Relaxed surfaces of Hf6N5 (C2/m)

Miller indices refer to the conventional cell with roughly a = 5.6 Å, b = 9.6 Å, c = 5.5 Å, beta = 109.7°. A slab's termination, or an adsorbate's site, needn't be the most stable one. Unless it was free, the lattice is the bulk crystal's, which may come from another functional.

A (021) slab (18 Hf and 15 N atoms), relaxed in RPBE:
33
Lattice="5.6053 0 0 0.9215 7.1625 0 0 0 25.0641" pbc="T T F"
Hf 2.627 2.438 7.655
N 1.723 0.537 7.785
Hf 1.878 5.702 8.197
N 0.951 3.537 8.322
Hf 5.559 1.466 8.656
N 5.643 6.523 8.939
Hf 4.766 4.451 9.203
N 3.701 2.437 9.55
Hf 2.898 0.313 9.792
N 2.797 5.442 10.137
Hf 1.887 3.427 10.458
Hf 0.917 6.42 11.1
N 5.587 4.389 11.325
Hf 4.612 2.323 11.645
N 3.749 0.248 11.926
Hf 3.705 5.389 12.162
N 2.803 3.281 12.532
Hf 1.9 1.174 12.902
N 1.857 6.315 13.138
Hf 0.994 4.239 13.419
N 5.623 2.174 13.739
Hf 4.688 0.142 13.964
Hf 3.718 3.136 14.606
N 2.809 1.12 14.927
Hf 2.707 6.25 15.272
N 1.904 4.125 15.515
Hf 0.839 2.112 15.861
N 5.568 0.039 16.125
Hf 5.652 5.097 16.408
N 4.654 3.026 16.742
Hf 3.728 0.861 16.867
N 3.882 6.026 17.279
Hf 2.978 4.124 17.409

A (021) slab with H added as an adsorbate (1 H, 18 Hf and 15 N atoms), relaxed in RPBE with the first 22 atoms held:
34
Lattice="5.6053 0 0 0.9215 7.1625 0 0 0 25.0641" pbc="T T F"
Hf 2.627 2.438 6.405
N 1.723 0.537 6.535
Hf 1.878 5.702 6.947
N 0.951 3.537 7.072
Hf 5.559 1.466 7.406
N 5.643 6.523 7.689
Hf 4.766 4.451 7.953
N 3.701 2.437 8.3
Hf 2.898 0.313 8.542
N 2.797 5.442 8.887
Hf 1.887 3.427 9.208
Hf 0.917 6.42 9.85
N 5.587 4.389 10.075
Hf 4.612 2.323 10.395
N 3.749 0.248 10.676
Hf 3.705 5.389 10.912
N 2.803 3.281 11.282
Hf 1.9 1.174 11.652
N 1.857 6.315 11.888
Hf 0.994 4.239 12.169
N 5.623 2.174 12.489
Hf 4.688 0.142 12.714
Hf 3.723 3.134 13.356
N 2.812 1.112 13.674
Hf 2.696 6.246 14.008
N 1.896 4.119 14.276
Hf 0.842 2.086 14.591
N 5.556 0.032 14.859
Hf 5.663 5.076 15.186
N 4.68 2.989 15.519
Hf 3.72 0.869 15.609
N 3.862 6.018 15.974
Hf 2.953 4.113 16.148
H 1.148 4.776 16.85

A (021) slab with H added as an adsorbate (1 H, 18 Hf and 15 N atoms), relaxed in RPBE with the first 22 atoms held:
34
Lattice="5.6053 0 0 0.9215 7.1625 0 0 0 25.0641" pbc="T T F"
Hf 2.627 2.438 6.405
N 1.723 0.537 6.535
Hf 1.878 5.702 6.947
N 0.951 3.537 7.072
Hf 5.559 1.466 7.406
N 5.643 6.523 7.689
Hf 4.766 4.451 7.953
N 3.701 2.437 8.3
Hf 2.898 0.313 8.542
N 2.797 5.442 8.887
Hf 1.887 3.427 9.208
Hf 0.917 6.42 9.85
N 5.587 4.389 10.075
Hf 4.612 2.323 10.395
N 3.749 0.248 10.676
Hf 3.705 5.389 10.912
N 2.803 3.281 11.282
Hf 1.9 1.174 11.652
N 1.857 6.315 11.888
Hf 0.994 4.239 12.169
N 5.623 2.174 12.489
Hf 4.688 0.142 12.714
Hf 3.729 3.146 13.356
N 2.806 1.136 13.68
Hf 2.72 6.246 14.019
N 1.904 4.116 14.273
Hf 0.854 2.121 14.573
N 5.6 0.036 14.883
Hf 5.682 5.123 15.169
N 4.674 3.029 15.509
Hf 3.764 0.874 15.589
N 3.894 6.063 16.038
Hf 3.009 4.167 16.15
H 2.16 2.127 16.332
